Relaxed point defects in Lu2Mo3O12 (Pbcn)

Each is one defect in a periodic cell, named by the atoms that it adds and removes. Nearby atoms may have rearranged, and its site needn't be the most stable one. Unless it was free, the lattice is the bulk crystal's, which may come from another functional.

W in place of one Lu atom (Lu7Mo12O48W, charge +1, atomic moments summing to 1.9 μB), loosely relaxed in r2SCAN:
68
Lattice="0 9.877 0 0 0 9.9825 13.7534 0 0" pbc="T T T"
O 10.528 3.098 0.176
O 10.163 8.094 0.209
W 1.552 2.454 0.299
Lu 5.234 7.415 0.341
O 13.429 3.047 0.603
O 7.308 8.099 0.678
O 11.915 5.522 0.832
O 8.785 0.669 0.872
Mo 11.851 3.788 1.095
Mo 8.849 8.809 1.153
O 7.732 3.686 1.361
O 13 8.589 1.36
O 1.166 0.882 1.499
O 5.687 5.71 1.665
O 2.099 3.486 1.909
O 4.559 8.49 2.154
Mo 6.861 4.697 2.51
Mo 0.103 9.66 2.457
O 11.601 3.485 2.806
O 9.128 8.512 2.863
O 12.69 0.762 3.331
O 8.024 5.726 3.333
O 1.04 8.708 3.608
O 6.027 3.676 3.676
Mo 1.955 3.88 3.684
Mo 4.877 8.803 3.863
O 1.887 5.618 3.962
O 4.873 0.661 4.174
O 0.466 3.178 4.262
O 6.447 8.146 4.279
O 3.27 3.19 4.604
Lu 12.147 2.443 4.697
Lu 8.487 7.412 4.671
O 3.665 8.02 4.88
O 10.151 1.779 5.22
O 10.486 6.685 5.169
Lu 5.239 2.488 5.333
Lu 1.641 7.39 5.299
O 13.303 6.79 5.595
O 7.29 1.76 5.665
O 11.907 4.277 5.86
O 8.798 9.204 5.903
Mo 11.806 6.022 6.116
Mo 8.83 1.065 6.158
O 7.709 6.192 6.317
O 12.995 1.268 6.374
O 5.656 4.19 6.674
O 1.253 9.111 6.726
O 2.159 6.147 7.085
O 4.538 1.463 7.221
Mo 0.111 0.29 7.543
Mo 6.844 5.21 7.491
O 11.562 6.365 7.829
O 9.058 1.383 7.874
O 7.99 4.173 8.342
O 12.712 9.156 8.398
O 6.02 6.266 8.632
O 0.942 1.376 8.741
Mo 1.952 5.864 8.815
Mo 4.761 1.151 8.934
O 1.848 4.097 9.187
O 4.805 9.294 9.192
O 0.463 6.634 9.318
O 6.289 1.85 9.421
Lu 8.447 2.484 9.681
O 3.272 6.591 9.716
Lu 12.155 7.403 9.675
O 3.382 1.86 9.898

W in place of one Lu atom (Lu7Mo12O48W, charge -1, atomic moments summing to 1.9 μB), loosely relaxed in r2SCAN:
68
Lattice="0 9.877 0 0 0 9.9825 13.7534 0 0" pbc="T T T"
O 10.498 3.069 0.15
O 10.15 8.072 0.181
W 1.534 2.444 0.297
Lu 5.188 7.434 0.325
O 13.397 3.062 0.615
O 7.31 8.055 0.693
O 8.764 0.64 0.838
O 11.9 5.523 0.817
Mo 11.828 3.769 1.103
Mo 8.851 8.783 1.136
O 7.739 3.706 1.364
O 12.968 8.57 1.372
O 1.109 0.884 1.515
O 5.688 5.72 1.68
O 2.073 3.467 1.954
O 4.551 8.473 2.178
Mo 6.864 4.708 2.516
Mo 0.095 9.641 2.476
O 11.593 3.48 2.839
O 9.155 8.508 2.853
O 8.031 5.737 3.343
O 12.685 0.739 3.397
O 1.074 8.701 3.631
O 6.042 3.682 3.683
Mo 1.948 3.918 3.689
O 1.93 5.675 3.909
Mo 4.887 8.801 3.879
O 4.898 0.663 4.166
O 0.456 3.233 4.311
O 6.468 8.146 4.279
O 3.291 3.22 4.61
Lu 12.183 2.437 4.688
Lu 8.516 7.425 4.658
O 3.699 8.03 4.922
O 10.14 1.807 5.212
O 10.493 6.688 5.151
Lu 1.643 7.391 5.309
Lu 5.194 2.495 5.35
O 7.286 1.781 5.637
O 13.309 6.744 5.606
O 11.865 4.265 5.895
O 8.801 9.22 5.878
Mo 8.823 1.086 6.138
Mo 11.797 6.01 6.126
O 7.733 6.234 6.325
O 12.978 1.285 6.381
O 5.689 4.223 6.649
O 1.251 9.101 6.702
O 2.157 6.103 7.033
O 4.535 1.481 7.187
Mo 0.093 0.272 7.547
Mo 6.869 5.231 7.488
O 11.521 6.372 7.824
O 9.04 1.395 7.857
O 8.019 4.19 8.326
O 12.687 9.127 8.4
O 6.045 6.271 8.64
O 0.918 1.339 8.734
Mo 1.969 5.841 8.789
Mo 4.776 1.167 8.922
O 1.837 4.097 9.195
O 4.847 9.282 9.205
O 0.454 6.614 9.287
O 6.305 1.898 9.453
Lu 8.444 2.486 9.68
O 3.295 6.56 9.733
Lu 12.203 7.378 9.693
O 3.399 1.842 9.849

W in place of one Lu atom (Lu7Mo12O48W, charge -3), relaxed in r2SCAN:
68
Lattice="0 9.877 0 0 0 9.9825 13.7534 0 0" pbc="T T T"
O 10.482 3.042 0.159
O 10.124 8.079 0.157
W 1.526 2.443 0.307
Lu 5.165 7.438 0.329
O 13.4 3.079 0.64
O 7.301 8.042 0.725
O 8.735 0.641 0.834
O 11.873 5.536 0.802
Mo 11.817 3.777 1.114
Mo 8.844 8.784 1.138
O 7.748 3.73 1.366
O 12.93 8.57 1.388
O 1.084 0.889 1.501
O 5.683 5.734 1.707
O 2.053 3.438 1.98
O 4.548 8.47 2.196
Mo 6.873 4.725 2.528
Mo 0.089 9.645 2.491
O 11.54 3.477 2.853
O 9.172 8.526 2.859
O 8.047 5.76 3.35
O 12.677 0.759 3.411
O 1.094 8.689 3.63
O 6.069 3.692 3.701
Mo 1.951 3.95 3.696
O 1.973 5.729 3.884
Mo 4.899 8.819 3.89
O 4.928 0.686 4.152
O 0.423 3.293 4.316
O 6.486 8.162 4.284
O 3.305 3.221 4.627
Lu 12.205 2.451 4.69
Lu 8.533 7.446 4.657
O 3.723 8.068 4.959
O 10.505 6.717 5.13
O 10.128 1.842 5.198
Lu 1.654 7.403 5.319
Lu 5.173 2.515 5.369
O 7.283 1.797 5.639
O 13.321 6.73 5.634
O 11.821 4.278 5.912
O 8.809 9.235 5.876
Mo 8.826 1.109 6.135
Mo 11.789 6.023 6.136
O 7.759 6.276 6.335
O 12.944 1.324 6.391
O 5.71 4.265 6.632
O 1.259 9.113 6.691
O 2.176 6.104 7.021
O 4.553 1.533 7.189
Mo 0.078 0.282 7.548
Mo 6.891 5.256 7.49
O 11.479 6.393 7.826
O 9.044 1.419 7.855
O 8.042 4.206 8.318
O 12.665 9.124 8.418
O 6.069 6.289 8.653
O 0.876 1.346 8.75
Mo 1.955 5.835 8.788
Mo 4.769 1.173 8.939
O 1.827 4.096 9.229
O 4.85 9.274 9.24
O 0.428 6.608 9.279
O 6.316 1.931 9.464
Lu 8.435 2.495 9.683
O 3.319 6.544 9.726
Lu 12.212 7.4 9.703
O 3.355 1.835 9.833

W in place of one Lu atom (Lu7Mo12O48W, charge -2, atomic moments summing to 0.9 μB), relaxed in r2SCAN:
68
Lattice="0 9.877 0 0 0 9.9825 13.7534 0 0" pbc="T T T"
O 10.487 3.047 0.155
O 10.142 8.064 0.172
W 1.532 2.441 0.3
Lu 5.178 7.433 0.323
O 13.396 3.069 0.629
O 7.31 8.041 0.705
O 8.755 0.631 0.83
O 11.892 5.525 0.807
Mo 11.824 3.768 1.109
Mo 8.85 8.776 1.134
O 7.746 3.716 1.364
O 12.966 8.557 1.377
O 1.098 0.892 1.51
O 5.687 5.721 1.689
O 2.054 3.463 1.957
O 4.549 8.462 2.187
Mo 6.868 4.713 2.519
Mo 0.096 9.637 2.477
O 11.573 3.459 2.848
O 9.166 8.511 2.854
O 8.037 5.747 3.346
O 12.685 0.732 3.405
O 1.085 8.7 3.634
O 6.056 3.684 3.688
Mo 1.948 3.94 3.685
O 1.951 5.708 3.884
Mo 4.889 8.801 3.884
O 4.897 0.664 4.161
O 0.456 3.233 4.313
O 6.476 8.156 4.282
O 3.299 3.221 4.611
Lu 12.203 2.435 4.685
Lu 8.522 7.433 4.656
O 3.708 8.031 4.936
O 10.49 6.685 5.147
O 10.14 1.818 5.203
Lu 1.642 7.395 5.312
Lu 5.176 2.501 5.356
O 7.286 1.783 5.62
O 13.307 6.732 5.601
O 11.855 4.261 5.905
O 8.809 9.224 5.874
Mo 8.824 1.095 6.128
Mo 11.794 6.005 6.127
O 7.74 6.255 6.328
O 12.981 1.299 6.376
O 5.703 4.239 6.639
O 1.248 9.087 6.698
O 2.152 6.088 7.026
O 4.548 1.511 7.18
Mo 6.879 5.24 7.487
Mo 0.084 0.273 7.55
O 9.039 1.409 7.846
O 11.515 6.372 7.822
O 8.036 4.201 8.318
O 12.686 9.111 8.413
O 6.053 6.273 8.644
O 0.894 1.34 8.743
Mo 1.968 5.828 8.787
Mo 4.775 1.159 8.924
O 1.826 4.082 9.204
O 4.846 9.265 9.223
O 0.451 6.605 9.287
O 6.318 1.913 9.444
Lu 8.44 2.487 9.677
O 3.3 6.542 9.74
Lu 12.212 7.375 9.698
O 3.379 1.829 9.825

W in place of one Lu atom (Lu7Mo12O48W, atomic moments summing to 2.8 μB), loosely relaxed in r2SCAN:
68
Lattice="0 9.877 0 0 0 9.9825 13.7534 0 0" pbc="T T T"
O 10.509 3.092 0.17
O 10.154 8.087 0.195
W 1.543 2.448 0.298
Lu 5.214 7.424 0.335
O 13.4 3.066 0.621
O 7.308 8.083 0.689
O 11.893 5.53 0.83
O 8.776 0.658 0.861
Mo 11.836 3.789 1.108
Mo 8.849 8.8 1.147
O 7.735 3.699 1.362
O 12.987 8.575 1.371
O 1.146 0.875 1.508
O 5.685 5.715 1.672
O 2.09 3.487 1.953
O 4.559 8.481 2.166
Mo 6.863 4.706 2.511
Mo 0.099 9.653 2.465
O 11.578 3.479 2.825
O 9.146 8.511 2.859
O 12.679 0.748 3.349
O 8.026 5.739 3.334
O 1.055 8.706 3.613
O 6.039 3.682 3.68
Mo 1.946 3.898 3.695
O 1.899 5.648 3.947
Mo 4.881 8.8 3.872
O 4.874 0.659 4.174
O 0.458 3.188 4.29
O 6.459 8.153 4.284
O 3.284 3.21 4.616
Lu 12.163 2.437 4.692
Lu 8.502 7.421 4.666
O 3.682 8.015 4.897
O 10.141 1.793 5.212
O 10.484 6.68 5.167
Lu 5.217 2.494 5.337
Lu 1.64 7.392 5.305
O 7.288 1.765 5.646
O 13.302 6.772 5.595
O 11.89 4.27 5.876
O 8.806 9.212 5.893
Mo 8.827 1.076 6.148
Mo 11.802 6.014 6.121
O 7.719 6.213 6.319
O 12.979 1.265 6.365
O 5.676 4.206 6.663
O 1.253 9.102 6.705
O 2.157 6.131 7.067
O 4.548 1.477 7.202
Mo 0.099 0.276 7.54
Mo 6.859 5.221 7.49
O 11.551 6.362 7.83
O 9.052 1.394 7.864
O 8.008 4.185 8.334
O 12.703 9.134 8.405
O 6.037 6.269 8.638
O 0.926 1.35 8.715
Mo 1.956 5.85 8.806
Mo 4.773 1.153 8.923
O 1.854 4.097 9.177
O 4.833 9.286 9.198
O 0.459 6.618 9.311
O 6.307 1.87 9.425
Lu 8.448 2.486 9.681
O 3.286 6.574 9.713
Lu 12.172 7.398 9.683
O 3.412 1.849 9.864

W in place of one Lu atom (Lu7Mo12O48W, charge +2, atomic moments summing to 0.9 μB), loosely relaxed in r2SCAN:
68
Lattice="0 9.877 0 0 0 9.9825 13.7534 0 0" pbc="T T T"
O 10.554 3.116 0.176
O 10.169 8.108 0.23
W 1.579 2.461 0.303
Lu 5.258 7.396 0.349
O 13.472 3.042 0.6
O 7.306 8.121 0.669
O 11.926 5.518 0.828
O 8.792 0.685 0.897
Mo 11.872 3.792 1.097
Mo 8.843 8.824 1.167
O 13.025 8.608 1.349
O 7.737 3.681 1.355
O 1.183 0.934 1.49
O 5.688 5.7 1.661
O 2.089 3.486 1.885
O 4.568 8.499 2.137
Mo 0.101 9.682 2.448
Mo 6.868 4.691 2.505
O 11.608 3.493 2.798
O 9.105 8.513 2.874
O 12.679 0.775 3.299
O 8.023 5.721 3.329
O 1.018 8.73 3.602
O 6.03 3.666 3.668
Mo 1.947 3.864 3.689
Mo 4.873 8.804 3.849
O 1.871 5.59 3.995
O 4.856 0.661 4.169
O 0.47 3.134 4.239
O 6.438 8.147 4.28
O 3.263 3.188 4.604
Lu 12.118 2.448 4.707
Lu 8.471 7.402 4.683
O 3.645 8.013 4.843
O 10.151 1.76 5.229
O 10.477 6.681 5.18
Lu 5.267 2.484 5.315
Lu 1.637 7.396 5.296
O 13.295 6.824 5.582
O 7.291 1.741 5.685
O 11.931 4.288 5.842
O 8.799 9.186 5.925
Mo 11.81 6.033 6.11
Mo 8.833 1.045 6.175
O 7.685 6.168 6.311
O 13.017 1.264 6.368
O 5.633 4.165 6.688
O 1.254 9.129 6.729
O 2.151 6.166 7.111
O 4.536 1.442 7.22
Mo 6.826 5.193 7.491
Mo 0.119 0.3 7.552
O 11.583 6.371 7.829
O 9.072 1.369 7.888
O 7.975 4.162 8.346
O 12.722 9.178 8.403
O 6.001 6.254 8.628
O 0.963 1.398 8.76
Mo 1.948 5.871 8.83
Mo 4.761 1.136 8.918
O 1.854 4.074 9.211
O 4.793 9.294 9.183
O 0.468 6.634 9.337
O 6.291 1.811 9.401
Lu 8.463 2.484 9.681
O 3.258 6.603 9.72
Lu 12.13 7.414 9.667
O 3.343 1.88 9.888

Cr in place of one Lu atom (CrLu7Mo12O48, charge +3), loosely relaxed in r2SCAN:
68
Lattice="0 9.877 0 0 0 9.9825 13.7534 0 0" pbc="T T T"
O 10.585 3.075 0.162
Cr 1.566 2.466 0.294
O 10.193 8.103 0.267
Lu 5.264 7.394 0.363
O 13.522 2.985 0.545
O 7.298 8.113 0.652
O 11.979 5.472 0.795
O 8.776 0.675 0.886
Mo 11.924 3.744 1.058
Mo 8.832 8.818 1.167
O 13.119 8.647 1.321
O 1.23 1.039 1.417
O 7.743 3.681 1.371
O 5.682 5.698 1.658
O 2.04 3.436 1.766
O 4.543 8.498 2.147
Mo 0.182 9.731 2.411
Mo 6.863 4.691 2.512
O 11.681 3.445 2.76
O 9.064 8.524 2.877
O 12.753 0.786 3.276
O 8.013 5.721 3.339
Mo 1.945 3.863 3.6
O 1.097 8.797 3.574
O 6.015 3.665 3.67
O 1.866 5.58 3.937
Mo 4.859 8.797 3.861
O 4.835 0.649 4.2
O 0.493 3.123 4.185
O 6.421 8.138 4.282
O 3.26 3.176 4.493
Lu 12.124 2.452 4.716
Lu 8.458 7.403 4.698
O 3.637 7.995 4.864
O 10.483 6.694 5.183
O 10.179 1.758 5.256
Lu 5.275 2.487 5.315
Lu 1.64 7.397 5.296
O 13.3 6.863 5.538
O 7.288 1.752 5.683
O 11.974 4.312 5.81
O 8.789 9.198 5.927
Mo 11.83 6.058 6.09
Mo 8.829 1.054 6.179
O 7.673 6.158 6.32
O 13.089 1.304 6.412
O 5.595 4.172 6.687
O 1.279 9.143 6.773
O 2.097 6.099 7.124
O 4.467 1.502 7.291
Mo 6.794 5.195 7.496
Mo 0.167 0.334 7.601
O 11.634 6.407 7.815
O 9.043 1.369 7.896
O 7.927 4.157 8.365
O 12.779 9.205 8.44
O 5.959 6.269 8.617
O 0.999 1.448 8.846
Mo 1.926 5.777 8.838
Mo 4.683 1.184 8.982
O 1.779 3.938 9.243
O 4.701 9.344 9.242
O 0.48 6.572 9.357
O 6.21 1.846 9.473
Lu 8.454 2.488 9.692
O 3.245 6.48 9.715
Lu 12.123 7.406 9.683
O 3.223 1.944 9.962

Cr in place of one Lu atom (CrLu7Mo12O48, charge +1, atomic moments summing to 1.8 μB), relaxed in r2SCAN:
68
Lattice="0 9.877 0 0 0 9.9825 13.7534 0 0" pbc="T T T"
O 10.545 3.07 0.171
O 10.189 8.08 0.219
Cr 1.549 2.453 0.291
Lu 5.21 7.42 0.337
O 13.471 3 0.538
O 7.302 8.084 0.637
O 8.773 0.648 0.835
O 11.949 5.478 0.796
Mo 11.91 3.741 1.058
Mo 8.841 8.791 1.127
O 13.095 8.61 1.347
O 1.21 0.986 1.441
O 7.734 3.69 1.368
O 5.693 5.726 1.66
O 2.067 3.526 1.853
O 4.55 8.488 2.163
Mo 0.189 9.713 2.414
Mo 6.862 4.708 2.51
O 11.668 3.439 2.767
O 9.095 8.508 2.842
O 12.755 0.762 3.302
O 8.026 5.735 3.332
Mo 1.95 3.894 3.603
O 1.129 8.777 3.567
O 6.031 3.693 3.682
O 1.88 5.633 3.917
Mo 4.872 8.791 3.875
O 4.867 0.645 4.21
O 0.484 3.162 4.214
O 6.443 8.134 4.279
O 3.287 3.204 4.512
Lu 12.195 2.437 4.707
Lu 8.484 7.421 4.673
O 3.675 7.992 4.896
O 10.171 1.799 5.222
O 10.48 6.694 5.179
Lu 5.212 2.506 5.329
Lu 1.647 7.38 5.296
O 13.298 6.826 5.549
O 7.287 1.796 5.64
O 11.932 4.297 5.827
O 8.788 9.236 5.872
Mo 8.825 1.097 6.137
Mo 11.822 6.039 6.1
O 7.708 6.195 6.317
O 13.054 1.278 6.386
O 5.636 4.212 6.667
O 1.285 9.107 6.715
O 2.107 6.084 7.095
O 4.485 1.538 7.277
Mo 6.829 5.223 7.489
Mo 0.171 0.301 7.57
O 11.613 6.382 7.819
O 9.031 1.404 7.859
O 7.963 4.181 8.353
O 12.781 9.152 8.427
O 6.005 6.293 8.618
O 1.017 1.356 8.734
Mo 1.94 5.756 8.822
Mo 4.679 1.212 8.987
O 1.79 3.981 9.17
O 4.722 9.354 9.248
O 0.482 6.557 9.345
O 6.225 1.879 9.47
Lu 8.437 2.488 9.684
O 3.28 6.475 9.693
Lu 12.188 7.405 9.681
O 3.311 1.948 9.961

Cr in place of one Lu atom (CrLu7Mo12O48, charge -1, atomic moments summing to 3.5 μB), loosely relaxed in r2SCAN:
68
Lattice="0 9.877 0 0 0 9.9825 13.7534 0 0" pbc="T T T"
O 10.49 3.098 0.151
O 10.157 8.065 0.199
Cr 1.526 2.442 0.301
Lu 5.176 7.432 0.342
O 13.36 3.021 0.616
O 7.304 8.067 0.691
O 8.774 0.642 0.828
O 11.899 5.513 0.828
Mo 11.839 3.766 1.092
Mo 8.849 8.786 1.136
O 7.73 3.701 1.376
O 13.032 8.547 1.373
O 1.175 0.859 1.515
O 5.691 5.729 1.691
O 2.169 3.619 1.996
O 4.557 8.481 2.188
Mo 0.133 9.664 2.447
Mo 6.862 4.713 2.529
O 11.547 3.463 2.806
O 9.148 8.516 2.853
O 12.678 0.74 3.314
O 8.03 5.748 3.348
O 1.079 8.73 3.618
O 6.045 3.699 3.706
Mo 1.967 3.934 3.698
Mo 4.885 8.806 3.892
O 1.919 5.687 3.971
O 4.876 0.664 4.195
O 0.437 3.215 4.24
O 6.472 8.169 4.294
O 3.289 3.201 4.637
Lu 12.208 2.432 4.658
Lu 8.518 7.436 4.67
O 3.701 8.017 4.926
O 10.132 1.831 5.187
O 10.485 6.687 5.178
Lu 1.64 7.387 5.309
Lu 5.18 2.504 5.368
O 7.281 1.782 5.635
O 13.305 6.731 5.602
O 11.863 4.254 5.871
O 8.822 9.239 5.876
Mo 8.831 1.109 6.128
Mo 11.8 5.994 6.13
O 12.926 1.244 6.337
O 7.723 6.25 6.335
O 5.681 4.24 6.663
O 1.211 9.058 6.662
O 2.171 6.124 7.081
O 4.522 1.514 7.229
Mo 0.067 0.243 7.505
Mo 6.857 5.25 7.499
O 9.051 1.435 7.846
O 11.55 6.332 7.84
O 8.001 4.211 8.348
O 12.673 9.105 8.414
O 0.956 1.267 8.594
O 6.033 6.294 8.646
Mo 1.96 5.793 8.811
Mo 4.741 1.171 8.958
O 1.857 4.063 9.113
O 4.811 9.29 9.216
O 0.46 6.562 9.315
O 6.297 1.877 9.436
Lu 8.433 2.492 9.68
O 3.294 6.512 9.737
Lu 12.208 7.386 9.688
O 3.436 1.857 9.908

Cr in place of one Lu atom (CrLu7Mo12O48, charge -3, atomic moments summing to 1.8 μB), loosely relaxed in r2SCAN:
68
Lattice="0 9.877 0 0 0 9.9825 13.7534 0 0" pbc="T T T"
O 10.508 3.072 0.139
O 10.16 8.051 0.188
Cr 1.516 2.405 0.307
Lu 5.194 7.436 0.333
O 13.39 2.995 0.601
O 7.292 8.109 0.657
O 11.908 5.5 0.822
O 8.79 0.674 0.864
Mo 11.858 3.742 1.086
Mo 8.851 8.799 1.132
O 12.99 8.544 1.338
O 7.76 3.708 1.362
O 1.235 0.746 1.654
O 5.708 5.754 1.684
O 2.068 3.53 1.928
O 4.571 8.491 2.169
Mo 6.877 4.715 2.521
Mo 0.095 9.596 2.491
O 11.597 3.438 2.816
O 9.137 8.498 2.857
O 12.67 0.722 3.376
O 8.061 5.73 3.362
Mo 1.948 3.898 3.648
O 6.022 3.682 3.677
O 0.98 8.596 3.658
O 1.929 5.652 3.93
Mo 4.899 8.8 3.884
O 4.927 0.667 4.195
O 0.448 3.217 4.282
O 6.477 8.126 4.295
O 3.285 3.179 4.566
Lu 12.189 2.415 4.676
Lu 8.523 7.425 4.672
O 3.676 8.019 4.903
O 10.52 6.697 5.145
O 10.158 1.807 5.196
Lu 5.207 2.512 5.346
Lu 1.656 7.363 5.329
O 7.282 1.806 5.653
O 13.341 6.695 5.67
O 11.852 4.232 5.887
O 8.804 9.22 5.877
Mo 8.83 1.097 6.14
Mo 11.793 5.981 6.143
O 7.761 6.25 6.342
O 13.013 1.284 6.377
O 5.665 4.243 6.63
O 1.248 9.076 6.696
O 2.288 6.176 7.059
O 4.525 1.528 7.211
Mo 6.855 5.243 7.489
Mo 0.101 0.251 7.556
O 11.476 6.329 7.847
O 9.048 1.405 7.869
O 7.992 4.175 8.341
O 12.672 9.089 8.375
O 6.007 6.299 8.632
O 0.929 1.248 8.753
Mo 1.987 5.844 8.783
Mo 4.734 1.176 8.946
O 1.898 4.12 9.011
O 0.433 6.574 9.232
O 4.797 9.29 9.202
O 6.299 1.857 9.446
Lu 8.434 2.487 9.681
Lu 12.184 7.362 9.681
O 3.277 6.551 9.793
O 3.406 1.867 9.882

Cr in place of one Lu atom (CrLu7Mo12O48, charge -2, atomic moments summing to 4.4 μB), loosely relaxed in r2SCAN:
68
Lattice="0 9.877 0 0 0 9.9825 13.7534 0 0" pbc="T T T"
O 10.505 3.103 0.127
O 10.154 8.05 0.182
Cr 1.537 2.435 0.301
Lu 5.179 7.433 0.34
O 13.358 3.044 0.645
O 7.299 8.094 0.689
O 8.806 0.656 0.84
O 11.88 5.523 0.842
Mo 11.827 3.775 1.1
Mo 8.857 8.791 1.134
O 7.758 3.684 1.387
O 13.002 8.519 1.38
O 1.181 0.786 1.539
O 5.705 5.723 1.676
O 2.164 3.596 1.972
O 4.557 8.461 2.199
Mo 6.865 4.698 2.53
Mo 0.108 9.631 2.465
O 11.508 3.466 2.811
O 9.156 8.508 2.854
O 12.659 0.742 3.326
O 8.03 5.735 3.369
O 1.046 8.703 3.649
O 6.018 3.679 3.694
Mo 1.957 3.928 3.676
O 1.907 5.684 3.949
Mo 4.887 8.813 3.899
O 4.865 0.675 4.195
O 0.417 3.224 4.211
O 6.488 8.194 4.297
Lu 12.193 2.425 4.649
O 3.265 3.199 4.634
Lu 8.513 7.431 4.666
O 3.7 8.017 4.937
O 10.127 1.831 5.182
O 10.494 6.689 5.163
Lu 1.65 7.383 5.313
Lu 5.173 2.51 5.379
O 13.312 6.729 5.611
O 7.271 1.767 5.659
O 11.862 4.25 5.863
O 8.837 9.232 5.884
Mo 8.831 1.102 6.136
Mo 11.799 5.992 6.125
O 7.749 6.261 6.343
O 12.94 1.267 6.351
O 5.683 4.252 6.64
O 1.209 9.071 6.674
O 2.211 6.165 7.064
O 4.501 1.528 7.222
Mo 0.078 0.265 7.519
Mo 6.863 5.255 7.498
O 11.535 6.334 7.834
O 9.078 1.423 7.85
O 8.003 4.199 8.349
O 12.679 9.129 8.425
O 0.967 1.296 8.615
O 6.025 6.309 8.636
Mo 1.971 5.816 8.793
Mo 4.744 1.173 8.957
O 1.884 4.086 9.033
O 4.786 9.283 9.229
O 0.437 6.551 9.291
O 6.334 1.843 9.396
Lu 8.43 2.49 9.679
Lu 12.205 7.384 9.681
O 3.289 6.522 9.762
O 3.47 1.881 9.946

Cr in place of one Lu atom (CrLu7Mo12O48, atomic moments summing to 2.7 μB), relaxed in r2SCAN:
68
Lattice="0 9.877 0 0 0 9.9825 13.7534 0 0" pbc="T T T"
O 10.51 3.073 0.169
O 10.182 8.075 0.203
Cr 1.526 2.451 0.287
Lu 5.193 7.434 0.327
O 13.401 3.017 0.57
O 7.312 8.065 0.658
O 8.771 0.641 0.823
O 11.909 5.493 0.809
Mo 11.869 3.749 1.076
Mo 8.851 8.785 1.125
O 7.738 3.703 1.373
O 13.065 8.575 1.363
O 1.192 0.904 1.492
O 5.69 5.729 1.666
O 2.061 3.524 1.877
O 4.562 8.482 2.174
Mo 0.169 9.682 2.436
Mo 6.859 4.717 2.515
O 11.622 3.445 2.793
O 9.128 8.512 2.843
O 12.735 0.743 3.336
O 8.024 5.749 3.337
Mo 1.946 3.905 3.608
O 1.124 8.746 3.593
O 6.034 3.701 3.689
O 1.886 5.651 3.899
Mo 4.879 8.795 3.883
O 4.854 0.65 4.207
O 0.477 3.185 4.237
O 6.463 8.162 4.288
O 3.292 3.219 4.518
Lu 12.203 2.426 4.686
Lu 8.503 7.431 4.666
O 3.697 7.983 4.907
O 10.162 1.814 5.216
O 10.481 6.688 5.182
Lu 5.19 2.506 5.341
Lu 1.647 7.386 5.293
O 7.284 1.796 5.616
O 13.3 6.805 5.555
O 11.919 4.283 5.838
O 8.802 9.242 5.87
Mo 8.821 1.107 6.128
Mo 11.822 6.024 6.106
O 7.722 6.22 6.319
O 13.028 1.271 6.382
O 5.659 4.229 6.654
O 1.278 9.106 6.712
O 2.122 6.099 7.066
O 4.517 1.531 7.242
Mo 6.845 5.236 7.486
Mo 0.149 0.291 7.566
O 9.022 1.42 7.848
O 11.606 6.365 7.822
O 7.982 4.195 8.344
O 12.755 9.136 8.416
O 6.026 6.297 8.622
O 0.978 1.344 8.724
Mo 1.953 5.777 8.802
Mo 4.714 1.199 8.967
O 1.836 4.038 9.129
O 4.785 9.326 9.227
O 0.48 6.567 9.332
O 6.258 1.894 9.467
Lu 8.422 2.492 9.684
O 3.298 6.501 9.688
Lu 12.209 7.388 9.693
O 3.383 1.895 9.905

Cr in place of one Lu atom (CrLu7Mo12O48, charge +2, atomic moments summing to 0.9 μB), loosely relaxed in r2SCAN:
68
Lattice="0 9.877 0 0 0 9.9825 13.7534 0 0" pbc="T T T"
O 10.578 3.062 0.169
O 10.186 8.082 0.243
Cr 1.564 2.461 0.31
Lu 5.228 7.392 0.355
O 13.514 2.981 0.537
O 7.297 8.086 0.645
O 8.767 0.653 0.849
O 11.965 5.464 0.799
Mo 11.929 3.735 1.059
Mo 8.833 8.795 1.145
O 13.101 8.632 1.345
O 7.747 3.682 1.367
O 1.22 1.018 1.474
O 5.683 5.695 1.656
O 2.029 3.51 1.791
O 4.558 8.488 2.162
Mo 0.181 9.722 2.428
Mo 6.867 4.695 2.509
O 11.687 3.439 2.763
O 9.077 8.51 2.859
O 12.743 0.772 3.306
O 8.015 5.735 3.329
Mo 1.938 3.883 3.594
O 1.109 8.785 3.586
O 6.036 3.67 3.676
O 1.854 5.605 3.934
Mo 4.86 8.789 3.878
O 4.824 0.643 4.219
O 0.492 3.132 4.2
O 6.431 8.149 4.298
O 3.283 3.207 4.472
Lu 12.16 2.437 4.723
Lu 8.47 7.411 4.688
O 3.657 7.972 4.883
O 10.164 1.789 5.234
O 10.468 6.682 5.203
Lu 5.236 2.499 5.316
Lu 1.633 7.392 5.311
O 13.286 6.856 5.533
O 7.275 1.767 5.652
O 11.964 4.303 5.821
O 8.793 9.22 5.895
Mo 11.828 6.046 6.102
Mo 8.82 1.078 6.151
O 7.684 6.163 6.313
O 13.058 1.289 6.411
O 5.608 4.181 6.687
O 1.283 9.138 6.761
O 2.079 6.1 7.118
O 4.477 1.513 7.293
Mo 6.808 5.202 7.493
Mo 0.163 0.324 7.603
O 11.642 6.386 7.827
O 9.025 1.392 7.871
O 7.943 4.164 8.362
O 12.773 9.178 8.442
O 5.99 6.281 8.617
O 0.991 1.406 8.809
Mo 1.928 5.766 8.842
Mo 4.674 1.2 8.991
O 1.78 3.973 9.191
O 4.708 9.357 9.254
O 0.48 6.563 9.386
O 6.204 1.865 9.481
Lu 8.464 2.488 9.689
O 3.271 6.482 9.701
Lu 12.165 7.408 9.693
O 3.228 1.951 9.967
